Relaxed structures: Fm-3m Al(110) on Fm-3m Li3Sb(110)

8 cells of Al(110) on 3 of Li3Sb(110), with [001] along [1-1-2]; the film is strained by +0.5% and +0.5% in the plane and −0.1% along its normal. The learned potential PET-MAD placed the film on the substrate, for up to three pairs of terminations. DFT then relaxed up to 6 Å on each side of the interface, with the rest of the substrate held and the rest of the film rigid, and the same atoms of each slab alone.

The interface (Al72Li90Sb30), relaxed in r2SCAN+rVV10:
192
Lattice="4.6144 6.5257 0 -9.2287 6.5257 0 0 0 48" pbc="T T F"
Li 0.006 1.407 6.889
Li -4.608 5.12 6.896
Li 0.006 5.12 6.896
Sb -6.916 6.53 6.949
Sb -2.302 6.53 6.949
Sb 2.312 6.53 6.949
Li -4.608 7.933 6.889
Li 0.006 7.933 6.889
Li -4.608 11.645 6.896
Li -2.3 3.261 7.218
Li -6.914 9.786 7.218
Li -2.3 9.786 7.218
Sb -4.613 3.265 9.122
Sb 0.001 3.265 9.122
Sb -4.613 9.79 9.122
Li -6.921 4.956 9.248
Li -2.307 4.956 9.248
Li 2.308 4.956 9.248
Li -4.617 6.526 9.231
Li -0.003 6.526 9.231
Li 4.611 6.526 9.231
Li -6.92 8.098 9.249
Li -2.306 8.098 9.249
Li 2.308 8.098 9.249
Li 0 1.631 11.514
Li -2.307 3.263 11.514
Li 2.307 3.263 11.514
Li -4.614 4.894 11.514
Li 0 4.894 11.514
Sb -6.921 6.526 11.514
Sb -2.307 6.526 11.514
Sb 2.307 6.526 11.514
Li -4.614 8.157 11.514
Li 0 8.157 11.514
Li -2.307 9.789 11.514
Li -4.614 11.42 11.514
Li 0 0 13.821
Li -2.307 1.631 13.821
Sb -4.614 3.263 13.821
Sb 0 3.263 13.821
Li -6.921 4.894 13.821
Li -2.307 4.894 13.821
Li 2.307 4.894 13.821
Li -4.614 6.526 13.821
Li 0 6.526 13.821
Li -6.921 8.157 13.821
Li -2.307 8.157 13.821
Sb -4.614 9.789 13.821
Li 0 1.631 16.129
Li -2.307 3.263 16.129
Li 2.307 3.263 16.129
Li -4.614 4.894 16.129
Li 0 4.894 16.129
Sb -6.921 6.526 16.129
Sb -2.307 6.526 16.129
Sb 2.307 6.526 16.129
Li -4.614 8.157 16.129
Li 0 8.157 16.129
Li -2.307 9.789 16.129
Li -4.614 11.42 16.129
Li 0 0 18.436
Li -2.307 1.631 18.436
Sb -4.614 3.263 18.436
Sb 0 3.263 18.436
Li -6.921 4.894 18.436
Li -2.307 4.894 18.436
Li 2.307 4.894 18.436
Li -4.614 6.526 18.436
Li 0 6.526 18.436
Li -6.921 8.157 18.436
Li -2.307 8.157 18.436
Sb -4.614 9.789 18.436
Li 0 1.631 20.743
Li -2.307 3.263 20.743
Li 2.307 3.263 20.743
Li -4.614 4.894 20.743
Li 0 4.894 20.743
Sb -6.921 6.526 20.743
Sb -2.307 6.526 20.743
Sb 2.307 6.526 20.743
Li -4.614 8.157 20.743
Li 0 8.157 20.743
Li -2.307 9.789 20.743
Li -4.614 11.42 20.743
Li 0 0 23.05
Li -2.307 1.631 23.05
Sb -4.614 3.263 23.05
Sb 0 3.263 23.05
Li -6.921 4.894 23.05
Li -2.307 4.894 23.05
Li 2.307 4.894 23.05
Li -4.614 6.526 23.05
Li 0 6.526 23.05
Li -6.921 8.157 23.05
Li -2.307 8.157 23.05
Sb -4.614 9.789 23.05
Li 0.035 8.176 25.238
Li -0.056 1.53 25.28
Li -4.573 4.977 25.306
Li -6.954 9.704 25.348
Li -2.224 9.896 25.263
Li -4.613 11.463 25.271
Li -0.029 4.862 25.372
Sb -6.915 6.536 25.351
Sb 2.257 6.469 25.376
Li -4.601 8.144 25.377
Li -2.316 3.244 25.526
Sb -2.274 6.567 25.473
Sb -4.547 3.313 27.458
Li -0.153 6.896 27.518
Sb -0.017 2.964 27.572
Li -2.36 8.461 27.616
Sb -4.702 9.959 27.567
Li -4.652 12.966 27.629
Li 1.999 4.833 27.668
Li -6.849 4.864 27.697
Li -4.341 6.352 27.828
Li -6.781 8.089 27.819
Li 2.192 8.06 27.811
Li -1.974 4.838 27.973
Al -3.839 4.329 29.988
Al 0.928 6.062 30.022
Al -1.362 2.869 30.097
Al -6.101 6.131 30.09
Al -1.422 7.651 30.054
Al -3.716 9.284 30.086
Al -5.993 10.964 30.141
Al -8.36 7.744 30.16
Al -1.468 5.237 31.341
Al -3.759 6.822 31.319
Al 0.904 3.651 31.447
Al 3.22 6.928 31.359
Al -6.031 8.546 31.427
Al 0.903 8.498 31.375
Al -1.454 10.139 31.388
Al -3.753 11.764 31.424
Al 0.88 6.082 32.839
Al -1.445 7.685 32.843
Al -1.435 2.81 32.897
Al -3.726 4.444 32.86
Al -6.038 6.071 32.858
Al -8.35 7.693 32.922
Al -3.725 9.307 32.894
Al -6.045 10.992 32.924
Al 0.864 3.635 34.287
Al -1.42 5.261 34.261
Al -3.737 6.884 34.265
Al 3.176 6.89 34.286
Al -6.033 8.515 34.278
Al 0.859 8.521 34.26
Al -1.416 10.145 34.269
Al -3.734 11.766 34.285
Al -1.431 2.809 35.749
Al -3.738 4.44 35.749
Al -6.045 6.072 35.749
Al 0.876 6.072 35.749
Al -8.352 7.703 35.749
Al -1.431 7.703 35.749
Al -3.738 9.335 35.749
Al -6.045 10.966 35.749
Al 0.878 3.622 37.183
Al -1.429 5.253 37.183
Al -3.736 6.885 37.183
Al 3.185 6.884 37.183
Al -6.044 8.516 37.183
Al 0.878 8.516 37.183
Al -1.429 10.147 37.183
Al -3.736 11.779 37.183
Al -1.427 2.805 38.549
Al -3.734 4.436 38.549
Al -6.041 6.068 38.549
Al 0.881 6.068 38.549
Al -8.348 7.699 38.549
Al -1.427 7.699 38.549
Al -3.734 9.331 38.549
Al -6.041 10.962 38.549
Al 0.881 3.619 40.014
Al -1.426 5.25 40.014
Al -3.733 6.881 40.014
Al 3.188 6.881 40.014
Al -6.04 8.513 40.014
Al 0.881 8.513 40.014
Al -1.426 10.144 40.014
Al -3.733 11.776 40.014
Al -1.425 2.801 41.321
Al -3.732 4.432 41.321
Al -6.04 6.063 41.321
Al 0.882 6.063 41.321
Al -8.347 7.695 41.321
Al -1.425 7.695 41.321
Al -3.732 9.326 41.321
Al -6.04 10.958 41.321

The strained slab of Fm-3m Al(110) alone (Al72), relaxed in r2SCAN+rVV10:
72
Lattice="4.6144 6.5257 0 -9.2287 6.5257 0 0 0 25.6" pbc="T T F"
Al -1.44 2.811 7.151
Al -3.747 4.443 7.151
Al -6.054 6.074 7.151
Al 0.867 6.074 7.151
Al -8.361 7.705 7.151
Al -1.44 7.705 7.151
Al -3.747 9.337 7.151
Al -6.054 10.968 7.151
Al 0.867 3.627 8.44
Al -1.44 5.258 8.44
Al -3.747 6.89 8.44
Al 3.174 6.89 8.44
Al -6.054 8.521 8.44
Al 0.867 8.521 8.44
Al -1.44 10.153 8.44
Al -3.747 11.784 8.44
Al -1.441 2.812 9.921
Al -3.748 4.443 9.921
Al -6.055 6.075 9.921
Al 0.866 6.075 9.921
Al -8.362 7.706 9.921
Al -1.441 7.706 9.921
Al -3.748 9.338 9.921
Al -6.055 10.969 9.921
Al 0.866 3.628 11.315
Al -1.441 5.26 11.315
Al -3.748 6.891 11.315
Al 3.173 6.891 11.315
Al -6.056 8.523 11.315
Al 0.866 8.523 11.315
Al -1.441 10.154 11.315
Al -3.748 11.786 11.315
Al -1.443 2.814 12.794
Al -3.75 4.446 12.794
Al -6.057 6.077 12.794
Al 0.864 6.077 12.794
Al -8.364 7.708 12.794
Al -1.443 7.708 12.794
Al -3.75 9.34 12.794
Al -6.057 10.971 12.794
Al 0.866 3.627 14.228
Al -1.441 5.258 14.228
Al -3.749 6.89 14.228
Al 3.173 6.89 14.228
Al -6.056 8.521 14.228
Al 0.866 8.521 14.228
Al -1.441 10.153 14.228
Al -3.749 11.784 14.228
Al -1.439 2.81 15.594
Al -3.746 4.442 15.594
Al -6.053 6.073 15.594
Al 0.868 6.073 15.594
Al -8.36 7.705 15.594
Al -1.439 7.705 15.594
Al -3.746 9.336 15.594
Al -6.053 10.967 15.594
Al 0.869 3.624 17.059
Al -1.438 5.255 17.059
Al -3.745 6.887 17.059
Al 3.176 6.887 17.059
Al -6.053 8.518 17.059
Al 0.869 8.518 17.059
Al -1.438 10.149 17.059
Al -3.745 11.781 17.059
Al -1.437 2.806 18.366
Al -3.744 4.437 18.366
Al -6.052 6.069 18.366
Al 0.87 6.069 18.366
Al -8.359 7.7 18.366
Al -1.437 7.7 18.366
Al -3.744 9.332 18.366
Al -6.052 10.963 18.366
